Relaxed structures from a DFT study of the gas-phase reaction Hf(CH3)2Cp2 + cyclo[OSiH2OSiH2OSiH2OSiH2] → Hf(OSiH2OSiH2OSiH2OSiH2CH3)(CH3)Cp2; second reactant: a molecular model of a siloxane ring of four Si, surface modeled: silica

They can include metastable forms and fragments. Learned potentials proposed many of the starting structures.

A free molecule (12 C, 24 H, 1 Hf, 4 O and 4 Si atoms, singlet), relaxed in ωB97X-D3(BJ):
45
pbc="F F F"
Hf -1.422 -0.009 -0.405
C -2.61 0.545 1.435
H -2.94 -0.351 1.988
H -1.984 1.137 2.124
H -3.511 1.147 1.223
C 1.167 1.518 3.017
H 0.852 2.476 2.574
H 1.002 1.575 4.104
H 0.532 0.721 2.602
Si 2.955 1.184 2.649
H 3.441 -0.04 3.337
H 3.801 2.328 3.087
O 3.142 0.998 1.022
Si 4.072 0.352 -0.143
H 4.989 -0.653 0.454
H 4.818 1.43 -0.826
O 3.126 -0.372 -1.264
Si 2.498 -1.859 -1.531
H 3.53 -2.737 -2.125
H 1.36 -1.681 -2.465
O 1.998 -2.557 -0.147
Si 0.953 -2.097 1.044
H 1.752 -1.781 2.253
H 0.071 -3.263 1.311
O 0.116 -0.808 0.573
C 0.223 1.888 -0.601
H 1.124 1.806 0.004
C -1 2.474 -0.212
H -1.207 2.959 0.741
C -1.929 2.307 -1.276
H -2.965 2.646 -1.279
C -1.269 1.628 -2.325
H -1.703 1.357 -3.287
C 0.055 1.341 -1.9
H 0.82 0.817 -2.472
C -3.558 -1.329 -0.689
H -4.426 -1.035 -0.1
C -2.566 -2.265 -0.298
H -2.531 -2.805 0.648
C -1.615 -2.354 -1.34
H -0.723 -2.982 -1.344
C -1.995 -1.452 -2.363
H -1.46 -1.287 -3.298
C -3.209 -0.827 -1.963
H -3.772 -0.09 -2.535
